Relaxed structures: Fm-3m CeO2(111) on Cm B4C(010)

6 cells of CeO2(111) on 2 of B4C(010), with [01-1] along [101]; the film is strained by +4.9% and −3.5% in the plane and −0.3% along its normal. The learned potential PET-MAD placed the film on the substrate, for up to three pairs of terminations. DFT then relaxed up to 6 Å on each side of the interface, with the rest of the substrate held and the rest of the film rigid, and the same atoms of each slab alone.

The interface (144 B, 36 C, 36 Ce and 72 O atoms), relaxed in r2SCAN+rVV10:
288
Lattice="0.8306 7.6664 0 -10.0826 0 0 0 0 50.4" pbc="T T F"
B -7.078 4.873 7.673
B -2.037 4.873 7.673
B -5.673 5.702 7.666
B -0.632 5.702 7.666
B -5.674 4.168 8.2
B -0.633 4.168 8.2
B -7.071 6.408 8.209
B -2.03 6.408 8.209
B -6.783 1.477 8.727
B -1.742 1.477 8.727
B -7.187 3.764 8.976
B -2.145 3.764 8.976
C -8.024 5.303 9.006
B -4.579 5.272 8.986
C -2.983 5.303 9.006
B 0.462 5.272 8.986
B -5.524 6.823 8.961
B -0.483 6.823 8.961
C -5.774 0.559 9.088
C -0.733 0.559 9.088
C -7.809 2.388 9.079
C -2.768 2.388 9.079
B -5.618 4.009 9.922
B -0.577 4.009 9.922
B -7.111 6.585 9.919
B -2.07 6.585 9.919
B -5 1.019 10.336
B 0.041 1.019 10.336
B -8.55 1.908 10.344
B -3.508 1.908 10.344
B -7.123 4.847 10.425
B -2.081 4.847 10.425
B -5.606 5.761 10.409
B -0.565 5.761 10.409
B -8.56 0.198 10.886
B -3.519 0.198 10.886
B -5.004 2.723 10.893
B 0.037 2.723 10.893
B -5.045 0.007 11.783
B -0.004 0.007 11.783
B -7.541 1.413 11.785
B -2.5 1.413 11.785
C -5.901 1.499 11.791
C -0.86 1.499 11.791
B -8.512 2.926 11.779
B -3.47 2.926 11.779
C -7.828 4.381 11.785
C -2.786 4.381 11.785
B -8.908 5.317 11.829
B -3.866 5.317 11.829
C -4.94 6.261 11.779
C 0.101 6.261 11.779
B -8.553 0.189 12.691
B -3.511 0.189 12.691
B -5.011 2.734 12.683
B 0.03 2.734 12.683
B -7.108 4.849 13.142
B -2.067 4.849 13.142
B -5.003 1.016 13.219
B 0.039 1.016 13.219
B -8.547 1.923 13.205
B -3.506 1.923 13.205
B -5.611 5.756 13.156
B -0.57 5.756 13.156
B -5.617 4.022 13.67
B -0.575 4.022 13.67
B -7.117 6.567 13.678
B -2.075 6.567 13.678
C -5.735 0.557 14.578
C -0.693 0.557 14.578
B -6.824 1.486 14.578
B -1.782 1.486 14.578
C -7.887 2.435 14.578
C -2.846 2.435 14.578
B -7.147 3.832 14.578
B -2.106 3.832 14.578
C -8.003 5.339 14.578
B -4.614 5.252 14.578
C -2.962 5.339 14.578
B 0.427 5.252 14.578
B -5.578 6.772 14.578
B -0.537 6.772 14.578
B -5.617 4.022 15.487
B -0.575 4.022 15.487
B -7.117 6.567 15.478
B -2.075 6.567 15.478
B -5.003 1.016 15.938
B 0.039 1.016 15.938
B -8.547 1.923 15.952
B -3.506 1.923 15.952
B -7.108 4.849 16.015
B -2.067 4.849 16.015
B -5.611 5.756 16.001
B -0.57 5.756 16.001
B -8.553 0.189 16.465
B -3.511 0.189 16.465
B -5.011 2.734 16.474
B 0.03 2.734 16.474
B -7.55 1.418 17.374
B -2.509 1.418 17.374
C -5.897 1.506 17.374
C -0.856 1.506 17.374
B -8.514 2.938 17.374
B -3.473 2.938 17.374
C -7.84 4.39 17.374
C -2.799 4.39 17.374
B -8.929 5.319 17.374
B -3.888 5.319 17.374
C -4.951 6.268 17.374
C 0.09 6.268 17.374
B -4.211 7.665 17.374
B 0.83 7.665 17.374
B -8.553 0.189 18.283
B -3.511 0.189 18.283
B -5.011 2.734 18.274
B 0.03 2.734 18.274
B -7.108 4.849 18.733
B -2.067 4.849 18.733
B -5.611 5.756 18.747
B -0.57 5.756 18.747
B -5.003 1.016 18.81
B 0.039 1.016 18.81
B -8.547 1.923 18.797
B -3.506 1.923 18.797
B -5.617 4.022 19.261
B -0.575 4.022 19.261
B -7.117 6.567 19.27
B -2.075 6.567 19.27
C -5.738 0.544 20.147
C -0.712 0.558 20.149
C -7.883 2.45 20.149
B -6.826 1.486 20.151
B -1.796 1.486 20.155
C -2.85 2.439 20.173
B -7.146 3.841 20.154
B -2.112 3.846 20.196
B 0.43 5.248 20.184
C -8.008 5.338 20.156
B -4.61 5.256 20.188
C -2.958 5.347 20.198
B -5.582 6.762 20.163
B -0.541 6.762 20.196
B -5.632 4.035 21.045
B -7.119 6.57 21.022
B -0.585 4.016 21.095
B -2.049 6.548 21.126
B -4.998 0.982 21.485
B 0.017 1.052 21.487
B -3.501 1.903 21.55
B -8.568 1.96 21.5
B -7.124 4.865 21.595
B -5.629 5.76 21.63
B -2.054 4.835 21.7
B -0.524 5.702 21.672
B -8.573 0.203 21.924
B -5.035 2.738 21.959
B -3.498 0.184 22.118
B 0.023 2.752 22.089
B -7.543 1.366 22.813
C -5.93 1.479 22.806
B -9.243 7.626 22.836
B -3.5 2.98 22.915
C -7.938 4.492 22.886
C -4.918 6.239 22.947
C 0.322 6.157 22.913
B -2.511 1.434 23.014
C -0.851 1.512 22.979
B -8.501 2.986 22.956
C -2.838 4.377 22.988
B -4.287 7.628 22.98
B -3.907 5.281 23.261
B -8.427 5.771 23.543
B -8.567 0.008 23.676
B -5.104 2.653 23.656
B -3.631 0.226 23.979
B 0.139 2.689 23.95
B 0.085 0.863 24.316
B -5.15 1.151 24.255
B -8.31 1.715 24.31
B -3.637 2.033 24.352
O -0.301 3.525 24.977
O -2.542 6.904 24.966
O -7.511 1.997 25.433
O -0.547 0.445 25.5
O -3.34 2.69 25.577
O -6.645 5.374 25.897
Ce -2.169 4.612 26.05
Ce -5.365 7.098 26.298
Ce -5.788 3.373 26.387
Ce -8.726 5.902 26.458
Ce -2.632 0.707 26.584
Ce -9.364 2.058 26.734
O -4.202 5.119 26.823
O -4.877 1.095 27.142
O -0.872 6.176 27.059
O -7.522 7.638 27.141
O -1.369 2.521 27.324
O -8.161 3.8 27.275
O -5.75 3.338 28.596
O -8.819 5.874 28.743
O -5.348 7.003 28.664
O -2.667 0.634 28.76
O -2.287 4.581 28.794
O -9.27 1.956 28.911
Ce -4.894 1.073 29.539
Ce -4.402 4.968 29.533
Ce -1.417 2.431 29.632
Ce -7.942 3.711 29.606
Ce -0.95 6.19 29.577
Ce -7.52 7.489 29.601
O -7.007 1.544 30.299
O -3.595 2.795 30.306
O -0.051 4.123 30.339
O -6.633 5.372 30.346
O -3.17 6.666 30.334
O -0.492 0.232 30.357
O -4.882 1.046 31.907
O -1.383 2.324 31.907
O -7.966 3.601 31.907
O -4.467 4.879 31.907
O -0.967 6.157 31.907
O -7.551 7.435 31.907
Ce -0.488 0.201 32.687
Ce -7.071 1.479 32.687
Ce -3.572 2.757 32.687
Ce -0.072 4.035 32.687
Ce -6.656 5.312 32.687
Ce -3.156 6.59 32.687
O -2.677 0.635 33.467
O -9.26 1.913 33.467
O -5.761 3.191 33.467
O -2.261 4.469 33.467
O -8.845 5.746 33.467
O -5.345 7.024 33.467
O -0.493 0.194 35.028
O -7.076 1.472 35.028
O -3.577 2.75 35.028
O -0.078 4.027 35.028
O -6.661 5.305 35.028
O -3.162 6.583 35.028
Ce -2.682 0.627 35.807
Ce -9.265 1.905 35.807
Ce -5.766 3.183 35.807
Ce -2.267 4.46 35.807
Ce -8.85 5.738 35.807
Ce -5.351 7.016 35.807
O -4.871 1.061 36.587
O -1.372 2.339 36.587
O -7.955 3.617 36.587
O -4.456 4.895 36.587
O -0.957 6.172 36.587
O -7.54 7.45 36.587
O -2.696 0.563 38.141
O -9.279 1.841 38.141
O -5.779 3.118 38.141
O -2.28 4.396 38.141
O -8.864 5.674 38.141
O -5.364 6.952 38.141
Ce -4.888 0.977 38.914
Ce -1.389 2.255 38.914
Ce -7.972 3.532 38.914
Ce -4.473 4.81 38.914
Ce -0.973 6.088 38.914
Ce -7.557 7.365 38.914
O -0.49 0.118 39.703
O -7.074 1.396 39.703
O -3.574 2.673 39.703
O -0.075 3.951 39.703
O -6.658 5.229 39.703
O -3.159 6.507 39.703
O -4.898 0.888 41.214
O -1.399 2.166 41.214
O -7.982 3.443 41.214
O -4.482 4.721 41.214
O -0.983 5.999 41.214
O -7.567 7.276 41.214
Ce -0.508 0.076 42.007
Ce -7.091 1.353 42.007
Ce -3.592 2.631 42.007
Ce -0.092 3.909 42.007
Ce -6.676 5.187 42.007
Ce -3.176 6.464 42.007
O -2.705 0.373 42.766
O -9.288 1.651 42.766
O -5.789 2.929 42.766
O -2.29 4.206 42.766
O -8.873 5.484 42.766
O -5.374 6.762 42.766

The strained slab of Fm-3m CeO2(111) alone (36 Ce and 72 O atoms), relaxed in r2SCAN+rVV10:
108
Lattice="0.8306 7.6664 0 -10.0826 0 0 0 0 30.24" pbc="T T F"
O -0.435 0.472 6.584
O -7.018 1.749 6.584
O -3.519 3.026 6.584
O -0.019 4.303 6.585
O -6.603 5.581 6.585
O -3.104 6.86 6.584
Ce -2.635 0.784 7.351
Ce -9.219 2.062 7.351
Ce -5.72 3.34 7.351
Ce -2.22 4.617 7.351
Ce -8.803 5.894 7.351
Ce -5.304 7.173 7.351
O -4.829 1.234 8.135
O -1.33 2.512 8.135
O -7.913 3.79 8.135
O -4.414 5.067 8.134
O -0.915 6.344 8.134
O -7.497 7.622 8.134
O -2.651 0.733 9.651
O -9.234 2.011 9.65
O -5.735 3.289 9.651
O -2.236 4.567 9.651
O -8.819 5.845 9.651
O -5.32 7.122 9.651
Ce -4.843 1.152 10.444
Ce -1.343 2.43 10.444
Ce -7.927 3.708 10.445
Ce -4.427 4.986 10.444
Ce -0.928 6.263 10.444
Ce -7.511 7.541 10.444
O -0.45 0.291 11.225
O -7.033 1.569 11.225
O -3.534 2.846 11.224
O -0.035 4.124 11.224
O -6.618 5.402 11.225
O -3.119 6.68 11.225
O -4.857 1.075 12.782
O -1.358 2.352 12.782
O -7.941 3.63 12.782
O -4.442 4.908 12.782
O -0.943 6.186 12.782
O -7.526 7.463 12.782
Ce -0.463 0.23 13.561
Ce -7.046 1.508 13.561
Ce -3.547 2.785 13.561
Ce -0.048 4.063 13.561
Ce -6.631 5.341 13.561
Ce -3.132 6.619 13.561
O -2.652 0.664 14.341
O -9.235 1.942 14.341
O -5.736 3.219 14.341
O -2.237 4.497 14.341
O -8.82 5.775 14.341
O -5.321 7.053 14.341
O -0.468 0.223 15.902
O -7.052 1.5 15.902
O -3.552 2.778 15.902
O -0.053 4.056 15.902
O -6.636 5.334 15.902
O -3.137 6.611 15.902
Ce -2.658 0.656 16.682
Ce -9.241 1.933 16.682
Ce -5.742 3.211 16.682
Ce -2.242 4.489 16.682
Ce -8.826 5.767 16.682
Ce -5.326 7.044 16.682
O -4.846 1.09 17.462
O -1.347 2.368 17.462
O -7.931 3.645 17.462
O -4.431 4.923 17.462
O -0.932 6.201 17.462
O -7.515 7.479 17.462
O -2.671 0.591 19.016
O -9.254 1.869 19.016
O -5.755 3.147 19.016
O -2.256 4.425 19.016
O -8.839 5.702 19.016
O -5.34 6.98 19.016
Ce -4.863 1.005 19.789
Ce -1.364 2.283 19.789
Ce -7.947 3.561 19.789
Ce -4.448 4.838 19.789
Ce -0.949 6.116 19.789
Ce -7.532 7.394 19.789
O -0.466 0.146 20.577
O -7.049 1.424 20.577
O -3.55 2.702 20.577
O -0.05 3.98 20.577
O -6.634 5.257 20.577
O -3.134 6.535 20.577
O -4.873 0.916 22.088
O -1.374 2.194 22.088
O -7.957 3.472 22.088
O -4.458 4.75 22.088
O -0.959 6.027 22.088
O -7.542 7.305 22.088
Ce -0.483 0.104 22.881
Ce -7.066 1.382 22.881
Ce -3.567 2.66 22.881
Ce -0.068 3.937 22.881
Ce -6.651 5.215 22.881
Ce -3.152 6.493 22.881
O -2.68 0.402 23.64
O -9.264 1.679 23.64
O -5.764 2.957 23.64
O -2.265 4.235 23.64
O -8.848 5.513 23.64
O -5.349 6.79 23.64
